Relaxed crystal structures

Tl2ZnSe4 (I-4), relaxed in r2SCAN:
{"group": "I-4", "cell": {"a": 5.789, "c": 11.865}, "sites": [["Zn", "2a", 0, 0, 0], ["Tl", "2b", 0, 0, 0.5], ["Tl", "2c", 0, 0.5, 0.25], ["Se", "8g", 0.2618, 0.2056, 0.13]]}

LiTlSe2 (P-4m2), relaxed in r2SCAN:
{"group": "P-4m2", "cell": {"a": 4.262, "c": 5.988}, "sites": [["Li", "1a", 0, 0, 0], ["Tl", "1c", 0.5, 0.5, 0.5], ["Se", "2g", 0, 0.5, 0.2292]]}
